Relaxed structures: La2AlSi

In La2AlSi, one Si atom in 8 was replaced by Ge, As or Pb. All runs used one cell of 32 atoms, in which the atoms and the lattice relaxed.

La2AlSi (Pmc21), relaxed in HSE06:
{"group": "Pmc2_1", "cell": {"a": 4.163, "b": 6.154, "c": 8.587}, "sites": [["Al", "2a", 0, 0.3672, 0.651], ["La", "2a", 0, 0.1297, 0.9996], ["La", "2b", 0.5, 0.356, 0.3594], ["Si", "2b", 0.5, 0.1348, 0.7141]]}

La2AlSi (Pmc21), relaxed in HSEsol:
{"group": "Pmc2_1", "cell": {"a": 4.13, "b": 6.103, "c": 8.516}, "sites": [["Al", "2a", 0, 0.3689, 0.6513], ["La", "2a", 0, 0.1289, 0.9995], ["La", "2b", 0.5, 0.354, 0.3592], ["Si", "2b", 0.5, 0.1355, 0.7141]]}

Ge substituting for Si in La2AlSi (Pmc21), 1 in 8, relaxed in r2SCAN:
32
Lattice="-8.3289 -6.1531 -0.0013 8.3289 -6.1531 -0.0013 0 6.1549 8.6311" pbc="T T T"
Al -0.001 -8.41 1.305
Al -4.164 -2.257 1.306
Al 0.002 -2.259 1.305
Al 4.163 -2.259 1.305
Si -2.083 -6.985 1.845
Si 2.082 -6.984 1.843
Si -2.082 -0.831 1.846
Si 2.082 -0.832 1.851
La -6.247 -3.966 3.098
La -2.08 -3.973 3.099
La 2.082 -3.975 3.102
La 6.245 -3.973 3.099
La 0.001 -6.949 4.305
La -4.165 -0.796 4.306
La -0.011 -0.799 4.302
La 4.175 -0.799 4.302
Al -4.145 -3.88 5.615
Al -0.001 -3.892 5.62
Al 4.166 -3.892 5.62
Al -0.019 2.273 5.616
Si -2.079 -5.318 6.161
Si 2.082 -5.321 6.161
Si -2.085 0.835 6.162
Ge 2.082 0.801 6.174
La -6.247 -2.174 7.417
La -2.08 -2.174 7.419
La 2.082 -2.199 7.427
La 6.244 -2.174 7.419
La 0.004 -5.354 8.622
La -4.168 0.799 8.623
La -0.01 0.803 8.629
La 4.174 0.803 8.629

Ge substituting for Si in La2AlSi (Pmc21), 1 in 8, relaxed in PBEsol:
32
Lattice="-8.203 -6.0821 -0.0017 8.203 -6.0821 -0.0017 0 6.0845 8.4715" pbc="T T T"
La -0.013 -5.303 0.003
La 4.114 -5.303 0.003
Al -0.001 -8.34 1.279
Al -4.1 -2.258 1.28
Al 0.002 -2.259 1.279
Al 4.1 -2.259 1.279
Si -2.051 -6.909 1.814
Si 2.051 -6.907 1.81
Si -2.05 -0.827 1.816
Si 2.051 -0.825 1.822
La -2.048 -3.953 3.033
La 2.051 -3.954 3.037
La 6.15 -3.953 3.033
La -6.152 -3.945 3.033
La 0.002 -6.854 4.229
La -4.104 -0.772 4.231
La -0.012 -0.776 4.227
La 4.114 -0.776 4.227
Al -4.084 -3.808 5.509
Al -0.001 -3.82 5.513
Al 4.103 -3.82 5.513
Al -0.018 2.274 5.511
Si -2.048 -5.254 6.051
Si 2.051 -5.254 6.05
Si -2.054 0.828 6.052
Ge 2.051 0.799 6.065
La 2.051 -2.151 7.282
La -6.152 -2.121 7.271
La -2.048 -2.124 7.274
La 6.149 -2.124 7.274
La 0.003 -5.305 8.466
La -4.105 0.777 8.468

Ge substituting for Si in La2AlSi (Pmc21), 1 in 8, relaxed in HSE06:
32
Lattice="-8.3343 -6.1588 -0.0016 8.3343 -6.1588 -0.0016 0 6.1609 8.5931" pbc="T T T"
La -0.011 -5.357 0.002
La 4.178 -5.357 0.002
Al -0.001 -8.418 1.296
Al -4.166 -2.259 1.297
Al 0.002 -2.261 1.295
Al 4.166 -2.261 1.295
Si -2.084 -6.989 1.837
Si 2.084 -6.988 1.836
Si -2.083 -0.83 1.839
Si 2.084 -0.83 1.843
La -6.251 -3.96 3.082
La -2.081 -3.966 3.083
La 2.084 -3.967 3.087
La 6.248 -3.966 3.083
La 0 -6.955 4.29
La -4.167 -0.796 4.292
La -0.012 -0.8 4.287
La 4.179 -0.8 4.287
Al -4.146 -3.882 5.586
Al -0.001 -3.896 5.592
Al 4.168 -3.896 5.592
Al -0.021 2.277 5.588
Si -2.08 -5.325 6.134
Si 2.084 -5.328 6.134
Si -2.087 0.834 6.136
Ge 2.084 0.8 6.148
La -6.251 -2.186 7.382
La -2.08 -2.187 7.384
La 2.084 -2.212 7.392
La 6.247 -2.187 7.384
La 0.003 -5.358 8.587
La -4.171 0.8 8.589

Ge substituting for Si in La2AlSi (Pmc21), 1 in 8, relaxed in HSEsol:
32
Lattice="-8.2665 -6.1081 -0.0021 8.2665 -6.1081 -0.0021 0 6.1111 8.5217" pbc="T T T"
La -0.01 -5.317 0
La 4.143 -5.317 0
Al -0.001 -8.36 1.286
Al -4.132 -2.252 1.288
Al 0.001 -2.253 1.287
Al 4.132 -2.253 1.287
Si -2.067 -6.936 1.821
Si 2.067 -6.935 1.819
Si -2.066 -0.828 1.823
Si 2.067 -0.828 1.827
La -6.2 -3.94 3.055
La -2.065 -3.946 3.055
La 2.067 -3.948 3.059
La 6.198 -3.946 3.055
La 0 -6.893 4.253
La -4.133 -0.785 4.255
La -0.011 -0.788 4.251
La 4.144 -0.788 4.251
Al -0.001 -3.852 5.547
Al 4.135 -3.852 5.547
Al -4.116 -3.84 5.542
Al -0.017 2.268 5.544
Si -2.064 -5.276 6.082
Si 2.067 -5.278 6.082
Si -2.069 0.832 6.084
Ge 2.067 0.801 6.096
La -6.2 -2.155 7.318
La -2.064 -2.156 7.32
La 2.067 -2.178 7.327
La 6.198 -2.156 7.32
La 0.003 -5.317 8.514
La -4.136 0.791 8.516

As substituting for Si in La2AlSi (Pmc21), 1 in 8, relaxed in r2SCAN:
32
Lattice="-8.3127 -6.1516 -0.0014 8.3127 -6.1516 -0.0014 0 6.1536 8.6246" pbc="T T T"
Al 0.005 -8.41 1.297
Al -4.161 -2.258 1.298
Al 0.006 -2.268 1.306
Al 4.15 -2.268 1.306
Si -2.079 -6.987 1.846
Si 2.078 -6.98 1.835
Si -2.078 -0.835 1.848
Si 2.078 -0.834 1.86
La -6.235 -3.961 3.094
La -2.083 -3.981 3.089
La 2.078 -3.975 3.106
La 6.24 -3.981 3.089
La 0.001 -6.945 4.3
La -4.157 -0.794 4.301
La -0.017 -0.799 4.302
La 4.173 -0.799 4.302
Al -0.013 -3.885 5.616
Al 4.169 -3.885 5.616
Al -4.113 -3.85 5.591
Al -0.043 2.302 5.593
Si -2.082 -5.32 6.163
Si 2.078 -5.319 6.167
Si -2.074 0.832 6.164
As 2.078 0.793 6.179
La -6.235 -2.163 7.407
La -2.081 -2.175 7.423
La 2.078 -2.207 7.416
La 6.237 -2.175 7.423
La 0.004 -5.354 8.619
La -4.16 0.798 8.621
La -0.006 0.797 8.618
La 4.162 0.797 8.618

As substituting for Si in La2AlSi (Pmc21), 1 in 8, relaxed in PBEsol:
32
Lattice="-8.1888 -6.0789 -0.0025 8.1888 -6.0789 -0.0025 0 6.0823 8.4664" pbc="T T T"
La 0 -11.385 -0.004
La -4.095 -5.306 -0.001
La -0.009 -5.307 -0.001
La 4.103 -5.307 -0.001
Al 0.005 -8.338 1.271
Al -4.1 -2.259 1.273
Al 0.005 -2.266 1.281
Al 4.09 -2.266 1.281
Si -2.047 -6.911 1.817
Si 2.047 -6.899 1.805
Si -2.047 -0.832 1.82
Si 2.047 -0.824 1.825
La -2.055 -3.958 3.024
La 6.149 -3.958 3.024
La -6.142 -3.94 3.029
La 2.047 -3.95 3.039
La 0.002 -6.848 4.225
La -4.097 -0.769 4.227
La -0.01 -0.771 4.225
La 4.104 -0.771 4.225
Al -4.059 -3.782 5.489
Al -0.013 -3.811 5.506
Al 4.107 -3.811 5.506
Al -0.036 2.297 5.491
Si -2.051 -5.256 6.051
Si 2.047 -5.247 6.055
Si -2.043 0.823 6.053
As 2.047 0.798 6.068
La 2.047 -2.155 7.272
La -6.142 -2.112 7.263
La -2.048 -2.127 7.279
La 6.142 -2.127 7.279

As substituting for Si in La2AlSi (Pmc21), 1 in 8, relaxed in HSE06:
32
Lattice="-8.3151 -6.1543 -0.0018 8.3151 -6.1543 -0.0018 0 6.1568 8.5895" pbc="T T T"
La 0.005 -11.513 -0.003
La -4.162 -5.359 -0.001
Al 0.005 -8.414 1.288
Al -4.162 -2.26 1.29
Al 0.008 -2.273 1.298
Al 4.15 -2.273 1.298
Si -2.08 -6.987 1.839
Si 2.079 -6.984 1.829
Si -2.078 -0.833 1.841
Si 2.079 -0.836 1.854
La -6.236 -3.954 3.08
La -2.082 -3.974 3.073
La 2.079 -3.969 3.093
La 6.24 -3.974 3.073
La -0.002 -6.947 4.285
La -4.156 -0.793 4.287
La -0.02 -0.799 4.289
La 4.178 -0.799 4.289
Al -0.014 -3.883 5.59
Al 4.171 -3.883 5.59
Al -4.112 -3.846 5.562
Al -0.045 2.308 5.564
Si -2.083 -5.322 6.139
Si 2.079 -5.324 6.143
Si -2.075 0.832 6.141
As 2.079 0.793 6.155
La -6.236 -2.174 7.373
La -2.082 -2.184 7.393
La 2.079 -2.214 7.384
La 6.239 -2.184 7.393
La -0.004 0.798 8.584
La 4.161 0.798 8.584

As substituting for Si in La2AlSi (Pmc21), 1 in 8, relaxed in HSEsol:
32
Lattice="-8.2477 -6.1033 -0.0023 8.2477 -6.1033 -0.0023 0 6.1065 8.5174" pbc="T T T"
La 0.004 -11.422 -0.004
La -4.128 -5.319 -0.002
Al 0.005 -8.356 1.278
Al -4.129 -2.253 1.281
Al 0.007 -2.265 1.29
Al 4.116 -2.265 1.29
Si -2.063 -6.936 1.824
Si 2.062 -6.93 1.813
Si -2.061 -0.833 1.826
Si 2.062 -0.833 1.837
La -2.067 -3.954 3.046
La 6.191 -3.954 3.046
La -6.186 -3.935 3.052
La 2.062 -3.95 3.065
La -0.001 -6.884 4.248
La -4.123 -0.78 4.25
La -0.017 -0.786 4.252
La 4.14 -0.786 4.252
Al -4.084 -3.806 5.518
Al -0.014 -3.839 5.544
Al 4.138 -3.839 5.544
Al -0.04 2.297 5.521
Si -2.067 -5.273 6.087
Si 2.062 -5.273 6.09
Si -2.057 0.83 6.089
As 2.062 0.799 6.101
La -2.066 -2.154 7.328
La 2.062 -2.179 7.317
La 6.189 -2.154 7.328
La -6.186 -2.142 7.309
La -0.003 0.787 8.511
La 4.127 0.787 8.511

Pb substituting for Si in La2AlSi (Pmc21), 1 in 8, relaxed in r2SCAN:
32
Lattice="-8.3912 -6.1801 -0.0053 8.3912 -6.1801 -0.0053 0 6.1874 8.6742" pbc="T T T"
La -0.092 -5.358 0.046
La 4.288 -5.358 0.046
Al -0.011 -8.442 1.319
Al -4.184 -2.262 1.325
Al 0.011 -2.26 1.296
Al 4.185 -2.26 1.296
Si -2.105 -7.018 1.844
Si 2.098 -7.013 1.846
Si -2.091 -0.838 1.85
Si 2.098 -0.833 1.869
La -6.293 -3.952 3.093
La -2.064 -3.983 3.096
La 2.098 -3.995 3.109
La 6.26 -3.983 3.096
La 0.007 -6.968 4.312
La -4.202 -0.787 4.317
La -0.085 -0.828 4.287
La 4.281 -0.828 4.287
Al 0.002 -3.918 5.643
Al 4.193 -3.918 5.643
Al -4.067 -3.823 5.607
Al -0.128 2.357 5.612
Si -2.074 -5.331 6.18
Si 2.098 -5.349 6.17
Pb 2.098 0.725 6.241
Si -2.121 0.849 6.185
La -6.293 -2.159 7.442
La 2.098 -2.331 7.536
La -2.061 -2.163 7.457
La 6.257 -2.163 7.457
La 0.02 -5.377 8.654
La -4.216 0.803 8.66

Pb substituting for Si in La2AlSi (Pmc21), 1 in 8, relaxed in PBEsol:
32
Lattice="-8.2652 -6.1074 -0.0069 8.2652 -6.1074 -0.0069 0 6.117 8.5156" pbc="T T T"
La -0.104 -5.303 0.052
La 4.237 -5.303 0.052
Al -0.015 -8.367 1.295
Al -4.118 -2.26 1.302
Al 0.016 -2.257 1.27
Al 4.117 -2.257 1.27
Si -2.077 -6.943 1.812
Si 2.066 -6.93 1.798
Si -2.056 -0.836 1.819
Si 2.066 -0.821 1.848
La -2.031 -3.965 3.028
La 2.066 -3.97 3.047
La 6.163 -3.965 3.028
La -6.199 -3.924 3.029
La 0.011 -6.864 4.23
La -4.143 -0.757 4.237
La -0.088 -0.809 4.215
La 4.22 -0.809 4.215
Al -4.009 -3.751 5.498
Al 0.001 -3.843 5.535
Al 4.131 -3.843 5.535
Al -0.124 2.356 5.505
Si -2.044 -5.269 6.068
Si 2.066 -5.28 6.057
Pb 2.066 0.728 6.137
Si -2.088 0.838 6.075
La -6.199 -2.102 7.29
La -2.03 -2.111 7.313
La 6.163 -2.111 7.313
La 2.066 -2.294 7.392
La 0.021 -5.327 8.496
La -4.154 0.78 8.503

Pb substituting for Si in La2AlSi (Pmc21), 1 in 8, relaxed in HSE06:
32
Lattice="-8.3914 -6.1847 -0.0047 8.3914 -6.1847 -0.0047 0 6.1911 8.6366" pbc="T T T"
La -0.086 -5.365 0.049
La 4.282 -5.365 0.049
Al -0.009 -8.45 1.31
Al -4.187 -2.265 1.314
Al 0.01 -2.266 1.287
Al 4.186 -2.266 1.287
Si -2.103 -7.022 1.838
Si 2.098 -7.015 1.843
Si -2.093 -0.837 1.843
Si 2.098 -0.833 1.858
La -2.068 -3.977 3.084
La 2.098 -3.984 3.098
La 6.263 -3.977 3.084
La -6.294 -3.947 3.08
La 0.004 -6.974 4.3
La -4.2 -0.789 4.304
La -0.083 -0.828 4.272
La 4.279 -0.828 4.272
Al 0.001 -3.922 5.617
Al 4.195 -3.922 5.617
Al -4.071 -3.826 5.579
Al -0.124 2.359 5.584
Si 2.098 -5.356 6.148
Si -2.077 -5.336 6.156
Pb 2.098 0.728 6.214
Si -2.119 0.849 6.161
La -6.294 -2.171 7.41
La -2.061 -2.178 7.425
La 6.257 -2.178 7.425
La 2.098 -2.33 7.493
La 0.017 -5.383 8.621
La -4.213 0.801 8.626

Pb substituting for Si in La2AlSi (Pmc21), 1 in 8, relaxed in HSEsol:
32
Lattice="-8.3247 -6.1335 -0.0058 8.3247 -6.1335 -0.0058 0 6.1415 8.5637" pbc="T T T"
La -0.088 -5.322 0.046
La 4.251 -5.322 0.046
Al -0.011 -8.389 1.3
Al -4.151 -2.255 1.306
Al 0.011 -2.255 1.279
Al 4.151 -2.255 1.279
Si -2.088 -6.969 1.82
Si 2.081 -6.961 1.819
Si -2.075 -0.836 1.826
Si 2.081 -0.829 1.846
La -2.051 -3.957 3.054
La 2.081 -3.966 3.069
La 6.213 -3.957 3.054
La -6.244 -3.925 3.051
La -0.082 -0.817 4.238
La 4.244 -0.817 4.238
La 0.005 -6.909 4.26
La -4.168 -0.775 4.266
Al -4.042 -3.785 5.533
Al -0.12 2.348 5.539
Al 0 -3.877 5.57
Al 4.162 -3.877 5.57
Si -2.06 -5.288 6.102
Si 2.081 -5.306 6.092
Si -2.102 0.845 6.108
Pb 2.081 0.731 6.162
La -6.244 -2.139 7.342
La 2.081 -2.303 7.428
La -2.047 -2.146 7.359
La 6.21 -2.146 7.359
La 0.019 -5.34 8.546
La -4.181 0.793 8.552
